Relaxed structures from a DFT study of these cases:
- In in place of one Ir atom 0.6 Å below the Si-terminated IrSi(011) surface; axes b < a < c
- In in place of one Ir atom 0.8 Å below the Si-terminated IrSi(011) surface; axes b < a < c
- In in place of one Ir atom 3.5 Å below the Si-terminated IrSi(011) surface; axes b < a < c

They can include metastable forms, forms that only their symmetry keeps from distorting, and reference structures, such as a clean host or a free molecule. Many lattices were held, and may come from another functional. Learned potentials proposed many of the starting structures, and made any amorphous part.

A slab (1 In, 31 Ir and 32 Si atoms), relaxed in rev-vdW-DF2 with the first 20 atoms held:
64
Lattice="9.0045 0 0 -2.1388 8.7468 0 0 0 24.1" pbc="T T F"
Si 1.628 0.965 5.5
Si 7.384 2.563 5.5
Si 5.061 5.339 5.5
Si 1.812 6.936 5.5
Ir 3.87 0.513 6.288
Ir 8.356 0.492 6.288
Ir 2.784 4.865 6.288
Ir 7.303 4.887 6.288
Ir 0.675 2.987 6.55
Ir 5.194 3.008 6.55
Ir -0.377 7.381 6.55
Ir 4.108 7.36 6.55
Si 6.166 0.937 7.338
Si 2.918 2.535 7.338
Si 0.594 5.311 7.338
Si 6.351 6.908 7.338
Si 2.835 0.018 8.418
Si 8.591 1.615 8.418
Si 6.268 4.391 8.418
Si 3.02 5.989 8.418
Ir -0.481 3.926 9.247
Ir 3.999 3.913 9.235
Ir -1.57 8.29 9.238
Ir 2.953 8.308 9.2
Ir 5.321 6.409 9.449
Ir 1.888 2.033 9.469
Ir 6.414 2.063 9.471
Ir 0.846 6.421 9.459
Si 4.153 1.585 10.225
Si -1.437 5.951 10.236
Si 1.807 4.352 10.275
Si 5.233 8.725 10.255
Si 0.777 0.685 11.347
Si 4.227 5.056 11.336
Si 1.906 7.814 11.319
Si 7.474 3.45 11.362
Ir -0.378 7.346 12.081
Ir 4.123 7.363 12.124
Ir 0.687 2.983 12.183
Ir 5.183 3.007 12.171
Ir 3.1 1.091 12.295
Ir 6.513 5.494 12.349
Ir 7.582 1.106 12.371
Ir 2.036 5.467 12.417
Si 5.312 0.641 13.185
Si 2.999 3.397 13.175
Si -0.24 5.063 13.227
Si 6.432 7.783 13.158
Si -0.29 2.353 14.348
Si 5.664 4.067 14.28
Si 3.203 6.683 14.269
Si 0.008 8.363 14.257
Ir 2.129 2.038 14.889
Ir 6.427 1.918 15.086
Ir 5.445 6.282 15.12
Ir 8.909 0.079 15.235
Ir 1.002 6.235 15.186
Ir 4.345 0.036 15.257
Ir 7.835 4.433 15.309
Si 1.113 3.948 15.794
Si 4.465 8.351 15.814
Si 4.213 2.335 15.948
Si -1.23 6.785 15.881
In 3.648 5.008 16.79

A slab (1 In, 31 Ir and 32 Si atoms), relaxed in rev-vdW-DF2 with the first 20 atoms held:
64
Lattice="9.0045 0 0 -2.1388 8.7468 0 0 0 24.1" pbc="T T F"
Si 1.628 0.965 5.5
Si 7.384 2.563 5.5
Si 5.061 5.339 5.5
Si 1.812 6.936 5.5
Ir 3.87 0.513 6.288
Ir 8.356 0.492 6.288
Ir 2.784 4.865 6.288
Ir 7.303 4.887 6.288
Ir 0.675 2.987 6.55
Ir 5.194 3.008 6.55
Ir -0.377 7.381 6.55
Ir 4.108 7.36 6.55
Si 6.166 0.937 7.338
Si 2.918 2.535 7.338
Si 0.594 5.311 7.338
Si 6.351 6.908 7.338
Si 2.835 0.018 8.418
Si 8.591 1.615 8.418
Si 6.268 4.391 8.418
Si 3.02 5.989 8.418
Ir -0.489 3.936 9.208
Ir 4.007 3.908 9.228
Ir -1.564 8.293 9.249
Ir 2.942 8.309 9.198
Ir 1.879 2.043 9.467
Ir 6.419 2.052 9.463
Ir 0.856 6.421 9.468
Ir 5.32 6.42 9.458
Si 4.145 1.571 10.226
Si -1.42 5.956 10.23
Si 1.807 4.344 10.286
Si 5.228 8.729 10.286
Si 7.527 3.419 11.336
Si 4.241 5.065 11.323
Si 1.965 7.802 11.346
Si 0.816 0.666 11.359
Ir 5.202 2.995 12.102
Ir -0.331 7.329 12.137
Ir 0.722 2.957 12.245
Ir 4.181 7.344 12.202
Ir 3.138 1.081 12.333
Ir 6.556 5.465 12.329
Ir 7.618 1.097 12.414
Ir 2.083 5.443 12.416
Si 5.353 0.635 13.211
Si 3.048 3.389 13.178
Si -0.233 5.014 13.2
Si 6.473 7.762 13.166
Si 5.69 4.026 14.197
Si 3.205 6.589 14.349
Si -0.016 8.477 14.276
Si -0.282 2.378 14.4
Ir 2.141 2.111 14.935
Ir 0.923 6.255 15
Ir 5.458 6.263 15.053
Ir 8.882 0.095 15.244
Ir 6.454 1.918 15.165
Ir 4.369 0.019 15.259
Ir 7.813 4.437 15.376
Si 1.155 4.06 15.758
Si -1.215 6.832 15.854
Si 4.457 8.296 15.854
Si 4.217 2.292 15.956
In 5.451 4.488 17.17

A slab (1 In, 31 Ir and 32 Si atoms), relaxed in rev-vdW-DF2 with the first 20 atoms held:
64
Lattice="9.0045 0 0 -2.1388 8.7468 0 0 0 24.1" pbc="T T F"
Si 1.628 0.965 5.5
Si 7.384 2.563 5.5
Si 5.061 5.339 5.5
Si 1.812 6.936 5.5
Ir 3.87 0.513 6.288
Ir 8.356 0.492 6.288
Ir 2.784 4.865 6.288
Ir 7.303 4.887 6.288
Ir 0.675 2.987 6.55
Ir 5.194 3.008 6.55
Ir -0.377 7.381 6.55
Ir 4.108 7.36 6.55
Si 6.166 0.937 7.338
Si 2.918 2.535 7.338
Si 0.594 5.311 7.338
Si 6.351 6.908 7.338
Si 2.835 0.018 8.418
Si 8.591 1.615 8.418
Si 6.268 4.391 8.418
Si 3.02 5.989 8.418
Ir -0.484 3.932 9.235
Ir -1.564 8.274 9.238
Ir 2.953 8.306 9.233
Ir 4 3.912 9.258
Ir 1.885 2.029 9.447
Ir 6.41 2.064 9.451
Ir 0.849 6.424 9.481
Ir 5.316 6.406 9.451
Si 4.141 1.588 10.236
Si 1.799 4.339 10.242
Si -1.44 5.956 10.238
Si 5.242 8.729 10.24
Si 0.778 0.687 11.342
Si 7.454 3.463 11.348
Si 1.883 7.827 11.34
Si 4.218 5.059 11.359
Ir 0.694 3.017 12.104
Ir 5.185 2.995 12.148
Ir -0.382 7.366 12.13
Ir 4.13 7.379 12.119
Ir 3.077 1.122 12.324
Ir 7.6 1.122 12.34
Ir 6.501 5.496 12.341
Ir 2 5.526 12.375
Si 5.313 0.657 13.139
Si 2.964 3.426 13.175
Si -0.249 5.08 13.152
Si 6.413 7.791 13.168
Si -0.306 2.421 14.275
Si 5.485 4.125 14.294
Si 3.068 6.795 14.263
Si -0.023 8.431 14.257
Ir 6.412 1.946 14.953
Ir 2.012 2.019 15.023
Ir 5.415 6.413 15.032
Ir 4.258 0.085 15.241
Ir 8.921 0.124 15.231
Ir 7.791 4.585 15.208
Ir 3.195 4.579 15.258
Si 4.235 2.481 15.843
Si 0.945 3.969 15.841
Si 4.425 8.434 15.773
Si -1.442 6.777 16.04
In 1.415 6.645 16.795

A slab (1 In, 31 Ir and 32 Si atoms), relaxed in rev-vdW-DF2 with the first 20 atoms held:
64
Lattice="9.0045 0 0 -2.1388 8.7468 0 0 0 24.1" pbc="T T F"
Si 1.628 0.965 5.5
Si 7.384 2.563 5.5
Si 5.061 5.339 5.5
Si 1.812 6.936 5.5
Ir 3.87 0.513 6.288
Ir 8.356 0.492 6.288
Ir 2.784 4.865 6.288
Ir 7.303 4.887 6.288
Ir 0.675 2.987 6.55
Ir 5.194 3.008 6.55
Ir -0.377 7.381 6.55
Ir 4.108 7.36 6.55
Si 6.166 0.937 7.338
Si 2.918 2.535 7.338
Si 0.594 5.311 7.338
Si 6.351 6.908 7.338
Si 2.835 0.018 8.418
Si 8.591 1.615 8.418
Si 6.268 4.391 8.418
Si 3.02 5.989 8.418
Ir -0.482 3.934 9.203
Ir -1.563 8.281 9.24
Ir 2.948 8.305 9.238
Ir 4.001 3.92 9.258
Ir 1.887 2.041 9.449
Ir 6.411 2.058 9.441
Ir 0.855 6.425 9.464
Ir 5.319 6.41 9.479
Si 4.136 1.579 10.235
Si -1.414 5.955 10.212
Si 1.797 4.354 10.26
Si 5.236 8.737 10.276
Si 0.81 0.694 11.336
Si 7.49 3.448 11.327
Si 4.219 5.063 11.368
Si 1.942 7.811 11.362
Ir 0.715 3.009 12.121
Ir 5.209 2.973 12.098
Ir -0.344 7.356 12.106
Ir 4.164 7.359 12.225
Ir 6.527 5.478 12.293
Ir 3.103 1.115 12.361
Ir 7.641 1.116 12.383
Ir 2.015 5.514 12.425
Si 2.996 3.403 13.141
Si 6.472 7.776 13.117
Si 5.352 0.672 13.173
Si -0.25 5.07 13.166
Si 5.575 4.082 14.237
Si 0.018 8.414 14.22
Si -0.241 2.436 14.306
Si 2.93 6.786 14.381
Ir 5.383 6.414 14.888
Ir 6.483 1.924 15.011
Ir 2.004 2.002 15.144
Ir 8.919 0.113 15.197
Ir 3.262 4.535 15.177
Ir 4.266 0.112 15.277
Ir 7.82 4.579 15.255
Si 4.327 2.519 15.826
Si 1.019 4.09 15.799
Si 4.418 8.391 15.791
Si -1.546 6.737 16.033
In 2.211 0.041 17.22

A slab (1 In, 31 Ir and 32 Si atoms), relaxed in rev-vdW-DF2 with the first 20 atoms held:
64
Lattice="9.0045 0 0 -2.1388 8.7468 0 0 0 24.1" pbc="T T F"
Si 1.628 0.965 5.5
Si 7.384 2.563 5.5
Si 5.061 5.339 5.5
Si 1.812 6.936 5.5
Ir 3.87 0.513 6.288
Ir 8.356 0.492 6.288
Ir 2.784 4.865 6.288
Ir 7.303 4.887 6.288
Ir 0.675 2.987 6.55
Ir 5.194 3.008 6.55
Ir -0.377 7.381 6.55
Ir 4.108 7.36 6.55
Si 6.166 0.937 7.338
Si 2.918 2.535 7.338
Si 0.594 5.311 7.338
Si 6.351 6.908 7.338
Si 2.835 0.018 8.418
Si 8.591 1.615 8.418
Si 6.268 4.391 8.418
Si 3.02 5.989 8.418
Ir -0.487 3.922 9.217
Ir 4.007 3.946 9.218
Ir -1.576 8.286 9.171
Ir 2.922 8.319 9.218
Ir 1.926 2.021 9.508
Ir 6.455 2.038 9.472
Ir 0.825 6.41 9.468
Ir 5.317 6.416 9.46
Si 4.218 1.665 10.157
Si 1.796 4.32 10.325
Si -1.441 5.928 10.325
Si 5.228 8.691 10.305
Si 0.799 0.486 11.304
Si 2.137 7.496 11.296
Si 7.658 3.331 11.397
Si 4.385 4.917 11.386
Ir 5.292 2.78 12.249
Ir 0.896 2.81 12.312
Ir 4.302 7.207 12.34
Ir -0.148 7.306 12.274
Ir 7.755 0.991 12.428
In 3.107 1.025 12.541
Ir 6.721 5.324 12.481
Ir 2.132 5.364 12.456
Si -0.089 4.864 13.334
Si 6.631 7.672 13.298
Si 5.674 0.519 13.434
Si 3.199 3.486 13.379
Si -0.068 2.201 14.475
Si 5.759 3.852 14.457
Si 3.331 6.567 14.485
Si 0.117 8.169 14.597
Ir 2.264 1.824 15.098
Ir 5.665 6.19 15.121
Ir 1.096 6.076 15.218
Ir 6.7 1.711 15.271
Ir -1.029 4.244 15.429
Ir 2.371 8.646 15.395
Ir -2.065 8.686 15.421
Ir 3.543 4.337 15.505
Si 4.496 2.232 16.002
Si 1.238 3.798 16.004
Si -1.13 6.564 16.034
Si 4.649 8.158 16.004
